Relaxed crystal structures

Zr3In2N2 (P63/mmc), relaxed in r2SCAN:
{"group": "P6_3/mmc", "cell": {"a": 3.263, "c": 25.709}, "sites": [["Zr", "2c", "1/3", "2/3", 0.25], ["Zr", "4e", 0, 0, 0.1483], ["N", "4f", "1/3", "2/3", 0.6954], ["In", "4f", "1/3", "2/3", 0.0509]]}

GaZr2NS2 (P-3m1), relaxed in r2SCAN:
{"group": "P-3m1", "cell": {"a": 3.461, "c": 9.944}, "sites": [["N", "1a", 0, 0, 0], ["Zr", "2d", "1/3", "2/3", 0.1203], ["S", "2d", "2/3", "1/3", 0.2886], ["Ga", "1b", 0, 0, 0.5]]}

Zr2NS2 (P-3m1), relaxed in r2SCAN:
{"group": "P-3m1", "cell": {"a": 3.442, "c": 8.993}, "sites": [["N", "1a", 0, 0, 0], ["Zr", "2d", "1/3", "2/3", 0.1439], ["S", "2d", "2/3", "1/3", 0.3166]]}

Zr3Hg2N2 (R-3m), relaxed in r2SCAN:
{"group": "R-3m", "cell": {"a": 3.27, "c": 37.069}, "sites": [["Zr", "3a", 0, 0, 0], ["Zr", "6c", 0, 0, 0.4031], ["N", "6c", 0, 0, 0.2978], ["Hg", "6c", 0, 0, 0.1341]]}

Hg4Zr9N6 (R-3m), relaxed in r2SCAN:
{"group": "R-3m", "cell": {"a": 3.278, "c": 96.721}, "sites": [["Zr", "3a", 0, 0, 0], ["Zr", "6c", 0, 0, 0.3598], ["Zr", "6c", 0, 0, 0.2568], ["Zr", "6c", 0, 0, 0.1031], ["Zr", "6c", 0, 0, 0.4629], ["N", "6c", 0, 0, 0.3197], ["N", "6c", 0, 0, 0.4227], ["N", "6c", 0, 0, 0.2166], ["Hg", "6c", 0, 0, 0.0515], ["Hg", "6c", 0, 0, 0.1542]]}

HgZr3N2 (P63/mmc), relaxed in r2SCAN:
{"group": "P6_3/mmc", "cell": {"a": 3.329, "c": 19.452}, "sites": [["Zr", "2a", 0, 0, 0], ["Zr", "4f", "1/3", "2/3", 0.1267], ["N", "4f", "2/3", "1/3", 0.0696], ["Hg", "2b", 0, 0, 0.25]]}

HgZr3N2 (P-6m2), relaxed in r2SCAN:
{"group": "P-6m2", "cell": {"a": 3.28, "c": 9.977}, "sites": [["Zr", "1a", 0, 0, 0], ["N", "2h", "1/3", "2/3", 0.1408], ["Zr", "2i", "2/3", "1/3", 0.259], ["Hg", "1b", 0, 0, 0.5]]}

Hg5Zr11N7 (R3m), relaxed in r2SCAN:
{"group": "R3m", "cell": {"a": 3.32, "c": 116.484}, "sites": [["Hg", "3a", 0, 0, 0], ["Zr", "3a", 0, 0, 0.3536], ["N", "3a", 0, 0, 0.6966], ["Zr", "3a", 0, 0, 0.0415], ["N", "3a", 0, 0, 0.3863], ["Zr", "3a", 0, 0, 0.7295], ["Hg", "3a", 0, 0, 0.0834], ["Zr", "3a", 0, 0, 0.4374], ["N", "3a", 0, 0, 0.7811], ["Zr", "3a", 0, 0, 0.1248], ["Hg", "3a", 0, 0, 0.4788], ["Zr", "3a", 0, 0, 0.8327], ["N", "3a", 0, 0, 0.1759], ["Zr", "3a", 0, 0, 0.5207], ["N", "3a", 0, 0, 0.8655], ["Zr", "3a", 0, 0, 0.2087], ["Hg", "3a", 0, 0, 0.5627], ["Zr", "3a", 0, 0, 0.9166], ["N", "3a", 0, 0, 0.2598], ["Zr", "3a", 0, 0, 0.6046], ["N", "3a", 0, 0, 0.9495], ["Zr", "3a", 0, 0, 0.2925], ["Hg", "3a", 0, 0, 0.6461]]}

Zr2Au2N (R-3m), relaxed in r2SCAN:
{"group": "R-3m", "cell": {"a": 3.353, "c": 26.275}, "sites": [["N", "3a", 0, 0, 0], ["Zr", "6c", 0, 0, 0.3796], ["Au", "6c", 0, 0, 0.2067]]}

Zr2AuN (P63/mmc), relaxed in r2SCAN:
{"group": "P6_3/mmc", "cell": {"a": 3.299, "c": 13.997}, "sites": [["Zr", "4f", "1/3", "2/3", 0.0894], ["Au", "2d", "1/3", "2/3", 0.75], ["N", "2a", 0, 0, 0]]}

Zr2AuN (Cmcm), relaxed in r2SCAN:
{"group": "Cmcm", "cell": {"a": 3.259, "b": 17.184, "c": 4.579}, "sites": [["Zr", "4c", 0, 0.1061, 0.25], ["Zr", "4c", 0, 0.2876, 0.25], ["Au", "4c", 0, 0.4543, 0.25], ["N", "4c", 0, 0.697, 0.25]]}

Zr13Hg6N8 (P-3m1), relaxed in r2SCAN:
{"group": "P-3m1", "cell": {"a": 3.323, "c": 45.991}, "sites": [["Zr", "1a", 0, 0, 0], ["N", "2d", "1/3", "2/3", 0.0291], ["Zr", "2d", "2/3", "1/3", 0.054], ["Hg", "2c", 0, 0, 0.1061], ["Zr", "2d", "1/3", "2/3", 0.1583], ["N", "2d", "2/3", "1/3", 0.1832], ["Zr", "2c", 0, 0, 0.2123], ["N", "2d", "1/3", "2/3", 0.2414], ["Zr", "2d", "2/3", "1/3", 0.2662], ["Hg", "2c", 0, 0, 0.3184], ["Zr", "2d", "1/3", "2/3", 0.3705], ["N", "2d", "2/3", "1/3", 0.3968], ["Zr", "2c", 0, 0, 0.4229], ["Hg", "2d", "1/3", "2/3", 0.4742]]}

Zr13Hg6N8 (P-3m1), relaxed in PBEsol:
{"group": "P-3m1", "cell": {"a": 3.294, "c": 45.618}, "sites": [["Zr", "1a", 0, 0, 0], ["N", "2d", "1/3", "2/3", 0.0292], ["Zr", "2d", "2/3", "1/3", 0.0539], ["Hg", "2c", 0, 0, 0.1061], ["Zr", "2d", "1/3", "2/3", 0.1584], ["N", "2d", "2/3", "1/3", 0.1831], ["Zr", "2c", 0, 0, 0.2123], ["N", "2d", "1/3", "2/3", 0.2415], ["Zr", "2d", "2/3", "1/3", 0.2662], ["Hg", "2c", 0, 0, 0.3185], ["Zr", "2d", "1/3", "2/3", 0.3706], ["N", "2d", "2/3", "1/3", 0.3969], ["Zr", "2c", 0, 0, 0.4231], ["Hg", "2d", "1/3", "2/3", 0.4742]]}

Zr13Hg6N8 (R-3m), relaxed in r2SCAN:
{"group": "R-3m", "cell": {"a": 3.297, "c": 139.717}, "sites": [["Zr", "3a", 0, 0, 0], ["N", "6c", 0, 0, 0.3424], ["Zr", "6c", 0, 0, 0.3142], ["N", "6c", 0, 0, 0.3625], ["Zr", "6c", 0, 0, 0.0374], ["Hg", "6c", 0, 0, 0.2788], ["Zr", "6c", 0, 0, 0.4052], ["N", "6c", 0, 0, 0.0806], ["Zr", "6c", 0, 0, 0.2441], ["Hg", "6c", 0, 0, 0.4398], ["Zr", "6c", 0, 0, 0.1238], ["N", "6c", 0, 0, 0.2008], ["Zr", "6c", 0, 0, 0.4745], ["Hg", "6c", 0, 0, 0.1581]]}
